Relaxed structures from a DFT study of these cases:
- F on Si's site in MoSi2 (I4/mmm)
- interstitial F in MoSi2 (I4/mmm)
- off-center F on Mo's site in MoSi2 (I4/mmm)

They can include metastable forms and reference structures, such as a clean host or a free molecule. Learned potentials proposed many of the starting structures, and made any amorphous part.

A periodic cell (FMo75Si149), relaxed in r2SCAN:
225
Lattice="-16.0086 0 0 0 16.0086 0 -8.0043 8.0043 -11.7282" pbc="T T T"
Mo -23.958 8.059 -11.693
Mo -11.261 8.059 -11.693
Mo -20.807 11.21 -11.727
Mo -14.411 11.21 -11.727
Mo -20.807 17.606 -11.727
Mo -14.411 17.606 -11.727
Mo -23.958 20.757 -11.693
Mo -11.261 20.757 -11.693
Si -9.605 22.412 -10.533
Si -22.43 9.587 -10.437
Si -19.214 9.602 -10.44
Si -16.005 9.602 -10.44
Si -12.789 9.587 -10.437
Si -9.605 9.593 -10.44
Si -22.415 12.803 -10.44
Si -19.21 12.807 -10.438
Si -16.009 12.807 -10.438
Si -12.804 12.803 -10.44
Si -9.605 12.804 -10.439
Si -22.415 16.012 -10.44
Si -19.21 16.008 -10.438
Si -16.009 16.008 -10.438
Si -12.804 16.012 -10.44
Si -9.605 16.011 -10.439
Si -22.43 19.228 -10.437
Si -19.214 19.213 -10.44
Si -16.005 19.213 -10.44
Si -12.789 19.228 -10.437
Si -9.605 19.222 -10.44
Si -22.424 22.412 -10.44
Si -19.213 22.412 -10.439
Si -16.006 22.412 -10.439
Si -12.795 22.412 -10.44
Si -20.815 8.003 -9.108
Si -17.609 8.004 -9.108
Si -14.404 8.003 -9.108
Si -11.197 7.995 -9.119
Si -8.013 7.995 -9.119
Si -20.813 11.205 -9.109
Si -17.609 11.207 -9.108
Si -14.406 11.205 -9.109
Si -11.205 11.202 -9.108
Si -8.006 11.202 -9.108
Si -20.81 14.408 -9.108
Si -17.609 14.408 -9.105
Si -14.409 14.408 -9.108
Si -11.205 14.408 -9.108
Si -8.005 14.408 -9.108
Si -20.813 17.611 -9.109
Si -17.609 17.608 -9.108
Si -14.406 17.611 -9.109
Si -11.205 17.614 -9.108
Si -8.006 17.614 -9.108
Si -20.815 20.813 -9.108
Si -17.609 20.812 -9.108
Si -14.404 20.813 -9.108
Si -11.197 20.82 -9.119
Si -8.013 20.82 -9.119
Mo -19.209 6.403 -7.817
Mo -16.01 6.403 -7.817
Mo -12.811 6.403 -7.808
Mo -9.605 6.403 -7.829
Mo -6.399 6.403 -7.808
Mo -19.208 9.605 -7.817
Mo -16.01 9.605 -7.817
Mo -12.811 9.61 -7.815
Mo -9.605 9.609 -7.808
Mo -6.399 9.61 -7.815
Mo -19.213 12.805 -7.823
Mo -16.006 12.805 -7.823
Mo -12.807 12.809 -7.817
Mo -9.605 12.808 -7.817
Mo -6.403 12.809 -7.817
Mo -19.213 16.011 -7.823
Mo -16.006 16.011 -7.823
Mo -12.807 16.007 -7.817
Mo -9.605 16.007 -7.817
Mo -6.403 16.007 -7.817
Mo -19.208 19.21 -7.817
Mo -16.01 19.21 -7.817
Mo -12.811 19.206 -7.815
Mo -9.605 19.206 -7.808
Mo -6.399 19.206 -7.815
Si -17.609 4.803 -6.53
Si -14.406 4.803 -6.531
Si -11.206 4.803 -6.537
Si -8.005 4.803 -6.537
Si -4.805 4.803 -6.531
Si -17.609 8.004 -6.53
Si -14.406 8.004 -6.531
Si -11.206 8.004 -6.537
Si -8.005 8.004 -6.537
Si -4.805 8.004 -6.531
Si -17.609 11.206 -6.53
Si -14.408 11.206 -6.532
Si -11.206 11.204 -6.531
Si -8.005 11.204 -6.531
Si -4.802 11.206 -6.532
Si -17.609 14.408 -6.526
Si -14.408 14.408 -6.53
Si -11.206 14.408 -6.53
Si -8.005 14.408 -6.53
Si -4.802 14.408 -6.53
Si -17.609 17.609 -6.53
Si -14.408 17.609 -6.532
Si -11.206 17.612 -6.531
Si -8.005 17.612 -6.531
Si -4.802 17.609 -6.532
Si -19.211 6.403 -5.196
Si -16.008 6.403 -5.196
Si -12.808 6.403 -5.199
Si -9.605 6.403 -5.203
Si -6.402 6.403 -5.199
Si -19.213 9.605 -5.197
Si -16.006 9.605 -5.197
Si -12.801 9.599 -5.201
Si -9.605 9.606 -5.199
Si -6.409 9.599 -5.201
Si -19.193 12.824 -5.196
Si -16.026 12.824 -5.196
Si -12.806 12.804 -5.197
Si -9.605 12.806 -5.196
Si -6.404 12.804 -5.197
Si -19.193 15.991 -5.196
Si -16.026 15.991 -5.196
Si -12.806 16.011 -5.197
Si -9.605 16.009 -5.196
Si -6.404 16.011 -5.197
Si -19.213 19.211 -5.197
Si -16.006 19.211 -5.197
Si -12.801 19.216 -5.201
Si -9.605 19.209 -5.199
Si -6.409 19.216 -5.201
Mo -17.609 4.799 -3.907
Mo -14.407 4.803 -3.909
Mo -11.204 4.804 -3.909
Mo -8.006 4.804 -3.909
Mo -4.803 4.803 -3.909
Mo -17.609 8.008 -3.907
Mo -14.407 8.004 -3.909
Mo -11.204 8.003 -3.909
Mo -8.006 8.003 -3.909
Mo -4.803 8.004 -3.909
Mo -17.609 11.207 -3.907
Mo -14.4 11.199 -3.915
Mo -11.206 11.205 -3.909
Mo -8.005 11.205 -3.909
Mo -4.81 11.199 -3.915
Mo -17.609 14.408 -3.938
Mo -14.409 14.408 -3.907
Mo -11.209 14.408 -3.907
Mo -8.001 14.408 -3.907
Mo -4.801 14.408 -3.907
Mo -17.609 17.608 -3.907
Mo -14.4 17.617 -3.915
Mo -11.206 17.61 -3.909
Mo -8.005 17.61 -3.909
Mo -4.81 17.617 -3.915
Si -16.016 3.195 -2.613
Si -12.804 3.204 -2.623
Si -9.605 3.201 -2.621
Si -6.406 3.204 -2.623
Si -3.194 3.195 -2.613
Si -16.01 6.403 -2.619
Si -12.807 6.403 -2.621
Si -9.605 6.403 -2.622
Si -6.403 6.403 -2.621
Si -3.201 6.403 -2.619
Si -16.016 9.611 -2.613
Si -12.804 9.602 -2.623
Si -9.605 9.606 -2.621
Si -6.406 9.602 -2.623
Si -3.194 9.611 -2.613
Si -15.95 12.748 -2.619
Si -3.26 12.748 -2.619
Si -12.813 12.814 -2.613
Si -9.605 12.808 -2.619
Si -6.397 12.814 -2.613
Si -12.813 16.001 -2.613
Si -9.605 16.008 -2.619
Si -6.397 16.001 -2.613
Si -15.95 16.067 -2.619
Si -3.26 16.067 -2.619
F -1.601 14.408 -1.806
Si -1.601 1.529 -1.278
Si -14.39 1.618 -1.281
Si -11.208 1.598 -1.289
Si -8.003 1.598 -1.289
Si -4.82 1.618 -1.281
Si -14.411 4.801 -1.289
Si -11.206 4.802 -1.288
Si -8.004 4.802 -1.288
Si -4.799 4.801 -1.289
Si -1.601 4.797 -1.285
Si -14.411 8.006 -1.289
Si -11.206 8.005 -1.288
Si -8.004 8.005 -1.288
Si -4.799 8.006 -1.289
Si -1.601 8.01 -1.285
Si -14.39 11.189 -1.281
Si -11.208 11.209 -1.289
Si -8.003 11.209 -1.289
Si -4.82 11.189 -1.281
Si -1.601 11.278 -1.278
Si -14.479 14.408 -1.278
Si -11.212 14.408 -1.285
Si -7.998 14.408 -1.285
Si -4.731 14.408 -1.278
Mo -9.605 0 0
Mo -9.605 3.202 0
Mo -3.2 3.214 -0.001
Mo -0.002 3.214 -0.001
Mo -12.807 6.403 0
Mo -9.605 6.403 0
Mo -6.403 6.403 0
Mo -3.202 6.403 0
Mo 0 6.403 0
Mo -9.605 9.605 0
Mo -3.2 9.593 -0.001
Mo -0.002 9.593 -0.001
Mo -12.795 12.809 -0.001
Mo -9.605 12.807 0
Mo -6.415 12.809 -0.001
Mo -12.795 16.007 -0.001
Mo -6.415 16.007 -0.001
